Relaxed point defects in RhEr2K3S6 (C2/m)

Each is one defect in a periodic cell, named by the atoms that it adds and removes. Nearby atoms may have rearranged, and its site needn't be the most stable one. Unless it was free, the lattice is the bulk crystal's, which may come from another functional.

One S vacancy (Er8K12Rh4S23, charge +2), relaxed in r2SCAN:
47
Lattice="-5.5864 5.7861 7.2962 -5.5864 -5.7861 7.2962 7.7595 5.7861 7.2956" pbc="T T T"
K -1.107 1.993 3.605
S -3.321 -1.688 5.839
S -3.323 1.691 5.842
S -0.231 0 5.901
S 0.057 4.049 5.984
Er -2.345 3.626 7.158
Rh -2.272 0.002 7.297
Er 1.106 1.902 7.297
Er 4.452 3.852 7.318
Rh -5.546 5.785 7.304
S -4.49 -4.005 8.664
S -1.232 -1.778 8.704
S -4.318 0.002 8.698
S -1.232 1.778 8.706
S -4.49 4.003 8.664
S 2.097 4.034 8.657
S 5.735 5.786 8.704
K -3.411 -1.984 10.947
K -0.002 0.001 10.936
K -3.412 1.989 10.949
K -6.693 3.79 10.901
K 3.291 5.784 10.859
K -6.701 0.001 10.971
K 3.307 1.959 10.959
K -0.016 3.722 10.989
K -3.546 5.789 11.046
K -0.017 7.848 10.987
S 0.863 5.786 13.15
S -2.403 0 13.155
S 1.17 1.767 13.22
S -2.18 4.005 13.187
S -2.18 7.57 13.187
S 1.169 9.805 13.218
S -9.038 -0.002 13.286
S -5.53 1.736 13.283
Er -7.936 2.163 14.448
Rh -4.313 -0.001 14.475
Er -1.134 1.935 14.613
Er -4.479 3.885 14.594
Er 2.105 3.896 14.606
Rh -1.17 5.787 14.585
Er 2.101 7.676 14.607
S -3.49 1.75 15.952
S -0.157 4.019 16.003
S -3.206 5.787 16.008
S -0.159 7.554 16.003
K -2.283 3.826 18.252

One S vacancy (Er8K12Rh4S23, charge +1, atomic moments summing to 0.8 μB), relaxed in r2SCAN:
47
Lattice="-5.5864 5.7861 7.2962 -5.5864 -5.7861 7.2962 7.7595 5.7861 7.2956" pbc="T T T"
K -1.117 1.993 3.607
S -3.318 -1.692 5.848
S -3.319 1.693 5.849
S -0.228 0 5.904
S 0.035 4.032 5.978
Er -2.329 3.635 7.157
Rh -2.269 0.001 7.298
Er 1.102 1.925 7.305
Er 4.403 3.904 7.275
Rh -5.537 5.786 7.314
S -4.487 -4.002 8.679
S -1.233 -1.774 8.712
S -4.319 0 8.697
S -1.233 1.775 8.713
S -4.487 4.002 8.679
S 2.101 4.004 8.695
S 5.731 5.785 8.701
K 0.038 -0.002 10.948
K 3.306 1.97 10.943
K -6.701 3.792 10.902
K 3.283 5.785 10.861
K -3.411 -1.956 10.969
K -6.706 -0.001 10.967
K -3.413 1.962 10.97
K -0.024 3.724 10.98
K -0.024 7.85 10.978
K -3.553 5.788 11.057
S -2.275 0.001 13.045
S 0.866 5.786 13.146
S 1.197 1.782 13.222
S -2.184 4.005 13.186
S -2.184 7.568 13.185
S 1.197 9.789 13.222
S -9.041 0.001 13.284
S -5.553 1.753 13.275
Rh -4.359 0 14.526
Er -7.916 2.153 14.453
Er -1.182 1.882 14.573
Er -4.484 3.862 14.602
Er 2.094 3.887 14.609
Rh -1.171 5.786 14.581
Er 2.094 7.685 14.609
S -3.485 1.782 15.991
S -0.165 4.003 15.991
S -3.202 5.785 16
S -0.166 7.569 15.99
K -2.281 3.817 18.239

One Er vacancy (Er7K12Rh4S24, charge -3), relaxed in r2SCAN:
47
Lattice="-5.5864 5.7861 7.2962 -5.5864 -5.7861 7.2962 7.7595 5.7861 7.2956" pbc="T T T"
K -1.125 2.053 3.563
S -0.123 0.019 5.844
S -3.141 -1.715 5.852
S -3.24 1.787 5.879
S 0.048 4.004 5.887
Rh -2.189 0.032 7.289
Er -5.584 1.7 7.293
Er 1.09 1.931 7.292
Er -2.273 3.882 7.306
Er 4.452 3.885 7.277
Rh -5.584 5.738 7.294
S -4.553 -4.128 8.74
S -1.222 -1.778 8.684
S -4.171 0.062 8.749
S -1.183 1.847 8.72
S -4.567 3.921 8.67
S 2.132 4.004 8.698
S -0.972 5.811 8.681
S 5.721 5.771 8.725
K -6.62 -0.02 10.847
K -3.449 -2.015 10.86
K -6.653 3.793 10.921
K -3.325 5.74 10.929
K -0.067 7.801 10.907
K -0.087 -0.045 10.953
K -3.344 2.016 10.976
K 3.305 2.054 11.024
K 0.04 3.772 11.019
K 3.207 5.766 11.039
S 1.146 1.657 13.141
S 0.762 5.848 13.131
S -9.126 -0.017 13.153
S -2.44 0.025 13.2
S -5.548 1.765 13.223
S -2.186 4.009 13.197
S -2.225 7.633 13.161
S 1.161 9.709 13.211
Rh -4.498 0.003 14.589
Er -8.019 2.005 14.578
Er -0.977 2.006 14.598
Er -4.498 3.851 14.588
Rh -1.219 5.818 14.594
S -3.447 1.765 15.955
S -0.266 4.071 16.029
S -3.284 5.804 16.038
S -0.168 7.573 16.001
K -2.341 3.79 18.256

One Er vacancy (Er7K12Rh4S24, charge -2, atomic moments summing to 0.8 μB), relaxed in r2SCAN:
47
Lattice="-5.5864 5.7861 7.2962 -5.5864 -5.7861 7.2962 7.7595 5.7861 7.2956" pbc="T T T"
K -1.125 2.049 3.574
S -3.154 -1.717 5.871
S -0.145 0.019 5.854
S -3.25 1.784 5.879
S 0.052 4.006 5.889
Rh -2.23 0.01 7.288
Er -5.582 1.75 7.292
Er 1.088 1.933 7.292
Er -2.263 3.88 7.302
Er 4.442 3.879 7.282
Rh -5.585 5.775 7.294
S -4.561 -4.123 8.717
S -1.229 -1.78 8.686
S -4.179 0.052 8.724
S -1.193 1.832 8.709
S -4.567 3.941 8.669
S 2.128 4.006 8.697
S -0.967 5.804 8.686
S 5.716 5.776 8.725
K -3.442 -2.016 10.87
K -6.625 -0.019 10.858
K -6.661 3.796 10.927
K -3.332 5.746 10.931
K -0.067 7.8 10.911
K -0.076 -0.035 10.952
K -3.345 2.01 10.968
K 3.308 2.051 11.014
K 0.031 3.771 11.008
K 3.214 5.767 11.028
S -9.125 -0.009 13.157
S -2.442 0.016 13.193
S 1.153 1.666 13.169
S -5.54 1.769 13.217
S -2.179 4.004 13.195
S 0.767 5.841 13.152
S -2.215 7.614 13.173
S 1.16 9.727 13.211
Rh -4.498 0.002 14.589
Er -7.977 1.986 14.578
Er -1.023 1.98 14.598
Er -4.499 3.859 14.589
Rh -1.172 5.79 14.594
S -3.457 1.77 15.963
S -0.252 4.067 16.007
S -3.261 5.806 16.026
S -0.155 7.568 16
K -2.334 3.797 18.248

One Rh vacancy (Er8K12Rh3S24, charge -3), relaxed in r2SCAN:
47
Lattice="-5.5864 5.7861 7.2962 -5.5864 -5.7861 7.2962 7.7595 5.7861 7.2956" pbc="T T T"
K -1.116 1.978 3.581
S -3.27 -1.776 5.861
S -0.203 -0.004 5.851
S -3.271 1.767 5.86
S 0.127 3.965 5.892
Rh -2.245 -0.005 7.264
Er 1.087 1.908 7.292
Er -2.298 3.885 7.255
Er 4.475 3.883 7.327
Rh 1.089 5.782 7.291
S -1.192 -1.753 8.661
S -4.286 -0.005 8.664
S -1.194 1.744 8.663
S 2.051 3.965 8.69
S -0.973 5.782 8.661
S -4.391 -3.765 8.84
S -4.392 3.755 8.841
S 5.355 5.781 8.926
K -6.515 -0.005 10.892
K -6.701 3.799 10.878
K -0.143 3.862 10.919
K -3.448 5.782 10.897
K -0.144 7.704 10.919
K -3.266 -1.927 10.96
K 0.036 -0.007 10.982
K -3.266 1.915 10.96
K 3.292 1.979 10.999
K 3.106 5.78 10.985
S -8.765 -0.005 12.951
S 0.982 2.021 13.036
S 0.982 9.542 13.037
S -2.436 -0.005 13.217
S -5.46 1.812 13.188
S -2.216 4.033 13.215
S 0.876 5.781 13.214
S -2.218 7.529 13.217
Er -7.885 1.892 14.551
Er -1.11 1.893 14.622
Er 2.175 3.801 14.587
Er -4.497 3.868 14.587
Rh -1.165 5.781 14.614
Er 2.173 7.762 14.586
S -3.535 1.812 15.986
S -0.138 4.01 16.018
S -3.206 5.781 16.028
S -0.139 7.552 16.018
K -2.293 3.797 18.296

One interstitial S atom (Er8K12Rh4S25, charge -2), loosely relaxed in r2SCAN:
49
Lattice="-5.5864 5.7861 7.2962 -5.5864 -5.7861 7.2962 7.7595 5.7861 7.2956" pbc="T T T"
K -1.105 2.024 3.607
S -3.233 -1.852 5.792
S -3.235 1.844 5.792
S -0.224 0.004 5.879
S 0.066 3.98 5.983
Rh -2.335 -0.001 7.239
Er 4.41 3.773 7.327
Er -2.286 3.893 7.261
Rh 0.994 5.791 7.407
Er 1.062 1.775 7.478
S -4.604 -4.009 8.628
S -4.355 -0.009 8.649
S -4.602 4.001 8.63
S -1.482 -1.826 8.66
S -1.493 1.826 8.651
S 2.091 3.967 8.723
S 5.718 5.785 8.679
S -1.091 5.783 8.781
S 0.928 0.032 9.45
K 3.158 1.85 10.842
K 3.494 5.786 10.813
K -0.034 3.714 10.885
K -6.686 3.768 10.908
K -3.405 5.784 10.938
K -0.03 7.823 10.892
K -3.506 -2.051 10.954
K -6.718 0.002 10.989
K -3.494 2.039 10.961
K -0.748 -0.052 11.462
S 1.303 5.779 12.797
S -9.166 0.002 13.113
S -2.111 3.979 13.097
S -2.112 7.601 13.092
S 1.077 1.758 13.177
S 1.09 9.794 13.185
S -5.517 1.819 13.283
S -2.668 0.002 13.394
Rh -0.774 5.784 14.296
Er 2.186 3.895 14.435
Er 2.191 7.657 14.441
Rh 2.136 -0.005 14.563
Er -7.867 1.893 14.56
Er -1.185 2.008 14.616
Er -4.53 4.031 14.788
S -2.644 5.792 15.566
S -0.008 4.023 15.926
S -0.004 7.546 15.931
S -3.5 1.828 16.021
K -2.431 3.951 18.138

One interstitial S atom (Er8K12Rh4S25, charge -1, atomic moments summing to 0.8 μB), loosely relaxed in r2SCAN:
49
Lattice="-5.5864 5.7861 7.2962 -5.5864 -5.7861 7.2962 7.7595 5.7861 7.2956" pbc="T T T"
K -1.133 2.015 3.621
S -3.247 -1.829 5.848
S -3.254 1.821 5.847
S -0.271 0.003 5.892
S 0.039 3.979 5.971
Rh -2.337 -0.001 7.273
Er 4.415 3.816 7.291
Er -2.306 3.887 7.293
Er 0.99 1.84 7.429
Rh 1.004 5.785 7.373
S -4.614 -4.008 8.662
S -1.431 -1.811 8.697
S -4.365 -0.004 8.685
S -1.429 1.802 8.688
S -4.609 4.003 8.659
S 2.098 3.97 8.693
S 5.703 5.792 8.676
S -1.06 5.78 8.765
S 1.324 0.069 9.557
K 3.449 5.786 10.836
K 3.267 1.985 10.937
K 0.002 3.724 10.882
K -6.709 3.787 10.916
K -0.004 7.811 10.894
K -3.509 -2.054 10.964
K -6.711 -0.005 10.967
K -3.504 2.051 10.962
K -3.392 5.784 10.95
K -0.73 -0.029 11.269
S 1.248 5.781 12.871
S -9.157 -0.005 13.133
S -2.086 3.953 13.053
S -2.089 7.622 13.07
S 1.099 1.749 13.175
S 1.105 9.813 13.176
S -2.635 0.002 13.324
S -5.557 1.8 13.262
Rh -0.804 5.788 14.314
Er 2.17 3.883 14.486
Er 2.165 7.68 14.493
Rh 2.138 -0.003 14.567
Er -7.9 1.882 14.593
Er -1.184 1.98 14.578
Er -4.641 3.928 14.724
S -2.852 5.73 15.273
S -0.063 4.017 15.936
S -3.497 1.82 15.992
S -0.066 7.568 15.955
K -2.346 3.84 18.203

One interstitial K atom (Er8K13Rh4S24, charge +1), relaxed in r2SCAN:
49
Lattice="-5.5864 5.7861 7.2962 -5.5864 -5.7861 7.2962 7.7595 5.7861 7.2956" pbc="T T T"
K -1.192 1.961 3.633
S -3.262 -1.769 5.914
S -0.192 -0.001 5.872
S -3.264 1.767 5.915
S 0.043 4.023 5.929
Rh -2.239 -0.001 7.281
Er 1.104 1.931 7.283
Er -2.28 3.899 7.274
Er 4.415 3.855 7.318
Rh 1.016 5.784 7.382
S -4.629 -4.043 8.639
S -4.627 4.042 8.639
S -1.204 -1.83 8.659
S -4.318 -0.001 8.7
S -1.203 1.83 8.657
S 2.082 3.987 8.726
S 5.699 5.785 8.696
S -1.059 5.784 8.758
K -2.139 0.002 10.611
K -6.72 -0.001 10.947
K 0.705 -0.005 10.87
K 3.366 2.081 10.942
K -6.777 3.823 10.929
K -0.043 3.811 10.94
K -3.367 5.788 10.916
K -0.044 7.756 10.941
K -3.625 -2.446 10.975
K -3.628 2.447 10.977
K 3.262 5.785 10.951
S -9.173 -0.001 13.129
S 0.921 5.785 13.136
S -5.544 1.76 13.227
S 1.114 1.804 13.177
S -2.166 4.012 13.184
S -2.166 7.558 13.185
S 1.115 9.765 13.179
S -2.575 -0.001 13.373
Rh 2.126 -0.001 14.546
Er -7.867 1.886 14.571
Er -1.172 1.929 14.614
Er -4.482 3.852 14.58
Er 2.151 3.873 14.566
Rh -1.116 5.785 14.553
Er 2.151 7.698 14.567
S -3.097 5.784 15.92
S -3.506 1.796 16.021
S -0.129 4.015 15.979
S -0.13 7.554 15.98
K -2.218 3.702 18.236

One interstitial Er atom (Er9K12Rh4S24, charge +3), loosely relaxed in r2SCAN:
49
Lattice="-5.5864 5.7861 7.2962 -5.5864 -5.7861 7.2962 7.7595 5.7861 7.2956" pbc="T T T"
K -1.25 1.909 3.621
S -3.255 -1.726 5.99
S -0.233 -0.002 5.952
S -3.256 1.724 5.992
S -0.016 3.972 5.963
Er 4.429 3.843 7.236
Rh -2.234 -0.001 7.328
Er 1.162 1.918 7.311
Er -2.33 3.919 7.281
S 2.127 4.036 8.618
S 5.653 5.785 8.607
S -4.63 -4.061 8.678
S -4.629 4.06 8.677
S -0.92 5.785 8.666
S -1.211 -1.814 8.82
S -4.329 0.001 8.843
S -1.212 1.809 8.82
Er -2.253 -0.003 10.228
K 3.384 2.122 10.925
K -6.833 3.875 10.917
K -3.264 5.784 10.865
K 3.26 5.784 10.938
K -6.786 -0.001 10.99
K 0.751 0.002 11.004
K 0.032 3.855 10.962
K 0.029 7.716 10.963
K -3.729 -2.571 11.106
K -3.728 2.567 11.105
S -2.486 -0.001 12.88
S -9.178 -0.001 13.144
S 1.186 1.836 13.193
S -2.167 4.054 13.185
S 0.938 5.786 13.21
S -2.167 7.516 13.186
S 1.184 9.737 13.192
S -5.603 1.811 13.259
Rh -4.548 -0.002 14.543
Er -1.157 1.941 14.533
Rh 2.136 0 14.552
Er -7.918 1.866 14.577
Er 2.118 3.837 14.604
Er -4.424 3.864 14.607
Rh -1.125 5.784 14.581
Er 2.117 7.737 14.603
S -3.46 1.747 15.916
S -0.156 3.99 15.97
S -3.107 5.784 15.977
S -0.156 7.58 15.97
K -2.204 3.662 18.222

One interstitial Er atom (Er9K12Rh4S24, charge +2, atomic moments summing to 0.9 μB), loosely relaxed in r2SCAN:
49
Lattice="-5.5864 5.7861 7.2962 -5.5864 -5.7861 7.2962 7.7595 5.7861 7.2956" pbc="T T T"
K -1.236 1.918 3.633
S 0.093 0 5.719
S -3.261 -1.715 5.998
S -3.262 1.712 6
S -0.028 3.976 5.962
Rh -2.035 -0.002 7.172
Er 4.432 3.867 7.211
Er 1.177 1.893 7.265
Er -2.327 3.888 7.293
Er -5.638 -1.912 7.383
Er -5.64 1.911 7.385
S 2.137 4.043 8.586
S 5.653 5.785 8.625
S -4.61 -4.049 8.704
S -4.609 4.047 8.704
S -0.898 5.785 8.657
S -1.158 -1.821 8.779
S -1.156 1.817 8.781
S -4.747 0.001 9.173
Er -2.426 -0.003 9.988
K 3.338 2.115 10.939
K -6.82 3.867 10.929
K -3.185 5.783 10.863
K 3.269 5.784 10.933
K 0.579 0.002 11.041
K 0.061 3.835 10.952
K 0.061 7.739 10.953
K -3.712 -2.559 11.149
K -7.01 -0.002 11.086
K -3.713 2.553 11.152
S -2.39 -0.002 12.744
S -9.194 -0.002 13.194
S 1.222 1.848 13.229
S -2.104 4.039 13.184
S 0.935 5.786 13.232
S -2.104 7.531 13.183
S 1.222 9.722 13.228
S -5.617 1.806 13.258
Rh -4.552 -0.001 14.528
Er -1.155 1.918 14.508
Rh 2.149 -0.001 14.588
Er -7.915 1.895 14.589
Er -4.412 3.89 14.56
Rh -1.13 5.785 14.601
S -3.451 1.743 15.882
S -0.204 3.953 15.977
S -3.144 5.784 16.003
S -0.206 7.618 15.978
K -2.247 3.67 18.234

One interstitial Rh atom (Er8K12Rh5S24, charge +3), loosely relaxed in r2SCAN:
49
Lattice="-5.5864 5.7861 7.2962 -5.5864 -5.7861 7.2962 7.7595 5.7861 7.2956" pbc="T T T"
K -1.242 2.004 3.56
S -0.251 -0.189 5.766
S -0.024 4.092 5.791
S -3.236 1.791 5.936
S -3.252 -1.742 6.016
Er 1.071 1.878 6.472
Rh -2.154 0.035 7.295
Er -5.56 1.913 7.344
Er -2.303 3.918 7.292
Er 4.504 3.883 7.28
Rh 1.079 5.698 7.291
Er -5.595 -1.92 7.385
Rh -5.577 5.774 7.356
S -1.168 -1.757 8.709
S -4.213 0.042 8.719
S -1.122 1.632 8.734
S -4.554 3.973 8.737
S 1.943 4.004 8.748
S -0.943 5.731 8.727
S 5.689 5.767 8.736
S -4.578 -4.01 8.763
Rh 1.094 1.941 8.965
K -3.336 -1.926 10.865
K -6.73 0.069 10.897
K -6.75 3.711 10.892
K -3.295 5.716 10.862
K 0.062 7.763 10.923
K -3.384 2.008 11.013
K 3.322 5.777 11.017
K -0.129 -0.101 11.179
K 3.443 2.066 11.18
K -0.103 3.897 11.184
S -2.054 7.602 13.075
S -2.474 -0.031 13.215
S -9.134 0.007 13.251
S -5.506 1.714 13.288
S 1.183 1.778 13.264
S -2.24 4.021 13.261
S 0.855 5.796 13.295
S 1.199 9.789 13.265
Er -1.149 1.906 14.622
Er -4.51 3.769 14.61
Rh -1.247 5.843 14.589
Er -7.849 1.913 14.689
S -3.464 1.697 15.99
S -0.23 4.066 15.99
S -0.197 7.586 15.977
S -3.142 5.944 16.051
K -2.289 3.805 18.305

One interstitial Rh atom (Er8K12Rh5S24, charge +2, atomic moments summing to 0.8 μB), loosely relaxed in r2SCAN:
49
Lattice="-5.5864 5.7861 7.2962 -5.5864 -5.7861 7.2962 7.7595 5.7861 7.2956" pbc="T T T"
K -1.232 2 3.568
S -0.256 -0.173 5.76
S -0.01 4.111 5.796
S -3.262 -1.756 5.989
S -3.228 1.782 5.956
Er 1.042 1.89 6.545
Rh -2.149 0.002 7.312
Er -5.567 1.918 7.346
Er -2.268 3.898 7.311
Er 4.453 3.877 7.297
Rh 1.075 5.754 7.295
Er -5.584 -1.914 7.371
Rh -5.586 5.778 7.352
S -1.18 -1.776 8.717
S -4.214 0.034 8.726
S -1.076 1.709 8.692
S -4.55 3.977 8.734
S 1.943 4.052 8.746
S -0.949 5.761 8.734
S 5.677 5.769 8.734
S -4.576 -4.006 8.752
Rh 1.2 1.929 9.018
K -3.342 -1.938 10.878
K -6.727 0.063 10.895
K -6.753 3.716 10.889
K -3.306 5.729 10.872
K 0.045 7.779 10.93
K -3.361 2.004 10.989
K 3.311 5.789 11.015
K -0.137 -0.087 11.142
K 3.452 2.018 11.176
K -0.097 3.895 11.157
S -2.083 7.586 13.094
S -2.475 -0.014 13.211
S -5.527 1.751 13.238
S -2.229 4.013 13.247
S -9.13 -0.011 13.259
S 1.176 1.779 13.259
S 0.868 5.799 13.276
S 1.169 9.787 13.269
Er -1.163 1.917 14.619
Er -4.523 3.797 14.596
Rh -1.219 5.821 14.592
Er -7.841 1.914 14.662
S -3.471 1.73 15.994
S -0.204 4.052 15.995
S -0.199 7.581 15.981
S -3.195 5.778 16.061
K -2.283 3.78 18.32

S in place of one K atom (Er8K11Rh4S25, charge +1), loosely relaxed in r2SCAN:
48
Lattice="-5.5864 5.7861 7.2962 -5.5864 -5.7861 7.2962 7.7595 5.7861 7.2956" pbc="T T T"
S -0.167 1.421 4.75
S -3.337 -1.789 5.891
S 0.014 4.171 5.93
S -3.349 1.776 5.959
S -0.481 -0.056 6.075
Er 1.152 2.078 7.245
Er 4.489 3.925 7.245
Rh -2.362 0.013 7.31
Er -2.342 3.863 7.293
S -4.616 -4.023 8.633
S -1.248 -1.791 8.636
S -1.241 1.806 8.64
S -4.383 0 8.733
S -4.616 4.036 8.685
S 2.158 4.062 8.68
S -0.938 5.787 8.659
S 5.746 5.837 8.66
K -3.236 5.83 10.818
K -3.502 -2.067 10.897
K -6.782 -0.069 10.866
K -0.055 -0.01 10.878
K -3.395 1.997 10.902
K 3.27 1.995 10.908
K -0.025 3.812 10.921
K -6.737 3.874 10.892
K 3.479 5.852 10.909
K -0.017 7.793 10.926
S -9.146 0.001 13.133
S -2.454 0.011 13.135
S 1.148 1.787 13.141
S -2.247 4.038 13.146
S 1.184 9.803 13.14
S -5.532 1.785 13.154
S 0.844 5.8 13.169
S -2.174 7.644 13.152
Er -1.123 1.927 14.538
Rh -1.219 5.826 14.529
Rh -4.457 -0.015 14.559
Rh 2.164 0.021 14.562
Er -7.869 1.902 14.554
Er -4.432 3.737 14.634
Er 2.124 3.87 14.589
Er 2.112 7.701 14.593
S -0.231 4.053 15.872
S -3.258 5.825 15.904
S -3.438 1.765 15.994
S -0.207 7.595 15.959
K -2.163 3.709 18.224

S in place of one K atom (Er8K11Rh4S25, charge -1), relaxed in r2SCAN:
48
Lattice="-5.5864 5.7861 7.2962 -5.5864 -5.7861 7.2962 7.7595 5.7861 7.2956" pbc="T T T"
Rh -0.016 0.005 0.053
K -1.074 1.831 3.762
S -0.088 -0.053 5.856
S -3.246 1.807 5.918
S -3.295 -1.759 5.979
S 0.033 4.06 5.968
Rh -2.187 0.034 7.286
Er 1.057 1.938 7.286
Er -2.237 3.897 7.329
Er 4.402 3.857 7.283
Rh 1.083 5.787 7.359
Er -5.627 -1.869 7.512
S -4.144 0.072 8.596
S -4.572 -4.036 8.744
S -1.233 -1.754 8.741
S -1.219 1.814 8.73
S -4.593 4.004 8.736
S 2.123 3.987 8.725
S -0.94 5.802 8.777
S 5.654 5.782 8.754
S -6.853 -1.18 9.915
K -3.595 -1.899 10.912
K -3.513 1.939 10.941
K -0.023 0.029 10.964
K 3.405 1.93 11.006
K -6.746 3.625 10.989
K -0.006 3.774 10.991
K -3.329 5.76 10.965
K 3.282 5.774 11
K -0.023 7.847 10.971
S -2.262 7.702 13.098
S -2.491 -0.014 13.155
S -2.187 3.98 13.227
S 0.86 5.821 13.204
S 1.166 9.819 13.192
S -9.171 0.024 13.304
S -5.537 1.761 13.273
S 1.169 1.814 13.265
Er -1.217 1.781 14.55
Rh -1.252 5.921 14.514
Er -7.836 1.938 14.638
Er -4.509 3.855 14.634
Er 2.167 7.737 14.595
S -0.435 4.145 15.731
S -0.184 7.601 15.922
S -3.252 5.845 16.017
S -3.449 1.794 16.05
K -2.096 3.892 18.307

S in place of one K atom (Er8K11Rh4S25, charge -3), loosely relaxed in r2SCAN:
48
Lattice="-5.5864 5.7861 7.2962 -5.5864 -5.7861 7.2962 7.7595 5.7861 7.2956" pbc="T T T"
S -0.886 2.595 4.731
S -3.292 -1.872 5.879
S -0.291 -0.29 5.989
S -3.508 1.523 6.007
S 0.285 4.395 6.117
Er 0.851 1.939 6.929
Er -2.147 3.698 6.922
Er 4.312 3.894 7.239
Rh -2.331 -0.125 7.348
S -4.6 -4.027 8.574
S -1.276 1.745 8.611
S -4.511 4.006 8.58
S 5.73 5.767 8.608
S 2.114 4.021 8.706
S -0.976 5.745 8.696
S -1.285 -1.875 8.792
S -4.376 -0.028 8.758
K -3.628 -2.092 10.922
K -6.672 -0.168 10.95
K -0.018 -0.016 10.89
K -3.389 2.034 10.901
K 3.251 1.973 10.908
K -6.727 3.831 10.876
K -0.087 3.8 10.883
K 3.502 5.772 10.861
K -0.042 7.723 10.912
K -3.747 5.875 10.954
S -9.109 -0.001 13.117
S -2.407 0.104 13.147
S 1.123 1.798 13.143
S 0.837 5.782 13.142
S -2.262 7.612 13.081
S 1.137 9.754 13.125
S -5.475 1.844 13.232
S -2.248 4.031 13.158
Rh -1.226 5.827 14.51
Er -7.798 1.847 14.602
Er -1.175 1.95 14.628
Er 2.171 3.863 14.564
Er 2.068 7.722 14.612
Er -4.467 3.831 14.721
Rh -4.38 0.196 14.755
S -0.162 4.124 15.854
S -3.288 5.92 15.919
S -0.233 7.588 15.981
S -3.276 2.017 16.254
K -1.909 3.66 18.32
Rh -3.418 5.767 21.8

S in place of one K atom (Er8K11Rh4S25, charge -2, atomic moments summing to 0.9 μB), relaxed in r2SCAN:
48
Lattice="-5.5864 5.7861 7.2962 -5.5864 -5.7861 7.2962 7.7595 5.7861 7.2956" pbc="T T T"
Rh -0.006 0.009 0.057
K -1.061 1.836 3.776
S -0.067 -0.036 5.875
S -3.247 1.814 5.927
S -3.295 -1.767 5.976
S 0.03 4.057 5.975
Rh -2.186 0.03 7.282
Er 1.092 1.938 7.3
Er -5.622 1.957 7.342
Er 4.439 3.813 7.346
Er -2.234 3.888 7.336
Rh 1.081 5.776 7.369
Er -5.675 -1.862 7.485
S -4.154 0.046 8.573
S -4.571 -4.027 8.742
S -1.221 -1.761 8.728
S -1.223 1.812 8.729
S -4.553 4.027 8.744
S 2.128 3.985 8.749
S -0.94 5.803 8.784
S 5.657 5.827 8.76
S -6.898 -1.225 9.858
K -3.611 -1.898 10.901
K -3.567 1.854 10.936
K -0.043 0.024 10.966
K 3.423 1.921 10.997
K -6.683 3.728 11.031
K -0.013 3.775 11.005
K -3.293 5.761 10.988
K 3.292 5.776 11.012
K -0.022 7.857 10.977
S -2.29 3.752 13.075
S -2.28 7.77 13.078
S -2.488 -0.079 13.172
S 0.881 5.854 13.179
S 1.171 9.817 13.201
S -9.167 0.017 13.303
S -5.564 1.735 13.282
S 1.171 1.803 13.254
Er -1.245 1.768 14.51
Rh -1.283 6.017 14.504
Er -7.841 1.943 14.641
Er -4.463 3.84 14.601
S -0.496 4.175 15.634
S -3.282 5.845 16.027
S -3.45 1.783 16.056
S -0.04 7.764 16.106
K -2.086 3.888 18.281

S in place of one K atom (Er8K11Rh4S25, charge -4, atomic moments summing to 0.9 μB), loosely relaxed in r2SCAN:
48
Lattice="-5.5864 5.7861 7.2962 -5.5864 -5.7861 7.2962 7.7595 5.7861 7.2956" pbc="T T T"
S -0.867 2.573 4.751
S -3.405 -2.067 5.679
S -0.311 -0.307 6.007
S -3.508 1.535 6.037
S 0.3 4.394 6.119
Er 0.824 1.923 6.963
Er -2.119 3.695 6.97
Er 4.32 3.893 7.242
Rh -2.386 -0.208 7.379
S -4.599 -4.015 8.56
S -4.506 4.018 8.601
S 5.739 5.773 8.602
S 2.157 4.069 8.715
S -0.977 5.801 8.674
S -1.29 -1.921 8.807
S -4.418 -0.042 8.791
S -1.125 1.977 8.762
K -3.633 -2.097 10.925
K -0.052 -0.006 10.875
K 3.172 1.886 10.859
K -3.358 2.04 10.877
K -6.737 3.814 10.879
K -0.029 3.911 10.898
K 3.564 5.794 10.876
K -0.042 7.723 10.915
K -6.69 -0.182 10.957
K -3.805 5.899 10.977
S -9.103 -0.046 13.115
S -2.399 0.105 13.141
S 1.099 1.782 13.146
S -2.271 7.614 13.093
S 1.135 9.753 13.125
S -5.476 1.838 13.202
S -2.246 4.027 13.156
S 0.851 5.814 13.165
Er -7.83 1.884 14.546
Er 2.224 3.879 14.514
Rh -1.224 5.821 14.509
Er -1.171 1.963 14.619
Er 2.099 7.729 14.635
Rh -4.371 0.216 14.743
Er -4.505 3.811 14.709
S -0.143 4.114 15.841
S -3.296 5.88 15.895
S -0.239 7.59 15.98
S -3.268 2.02 16.254
K -1.907 3.643 18.326
Rh -3.419 5.768 21.8

S in place of one Er atom (Er7K12Rh4S25, charge -1), loosely relaxed in r2SCAN:
48
Lattice="-5.5864 5.7861 7.2962 -5.5864 -5.7861 7.2962 7.7595 5.7861 7.2956" pbc="T T T"
K -1.036 1.995 3.562
S -3.228 1.808 5.847
S -3.19 -1.747 5.886
S -0.155 0.035 5.871
S 0.066 4.035 5.912
Rh -2.238 0.027 7.281
Er 1.07 1.948 7.316
Er 4.458 3.812 7.274
Er -2.279 3.893 7.304
Rh -5.543 5.741 7.397
S -0.907 5.819 8.643
S -1.243 -1.711 8.695
S -4.267 0.027 8.689
S -1.218 1.849 8.722
S -4.571 3.889 8.676
S 2.15 4.007 8.704
S 5.689 5.774 8.738
S -4.339 -4.331 8.882
K -3.466 -2.024 10.842
K -6.64 0.003 10.902
K -3.399 1.966 10.917
K -6.669 3.815 10.943
K -0.178 7.943 10.854
K -0.013 0.077 10.96
K 3.31 2.087 11.019
K -0.016 3.862 10.955
K -3.244 5.616 11.04
K 3.183 5.759 11.07
S 0.669 6.024 12.988
S -2.41 -0.037 13.111
S -2.287 7.656 13.14
S -9.14 0.011 13.165
S -5.512 1.777 13.233
S -2.182 3.923 13.229
S 1.166 9.826 13.2
S 1.24 1.831 13.544
Rh -1.218 5.862 14.491
Er 2.182 7.551 14.521
Rh -4.475 0.004 14.591
Er -1.325 1.783 14.615
Er -7.934 1.99 14.595
Er -4.542 3.905 14.595
S 1.578 3.528 14.831
S -0.19 4.131 15.723
S -3.51 1.798 16.045
S -3.228 5.792 16.046
S -0.151 7.549 15.968
K -2.271 3.769 18.267
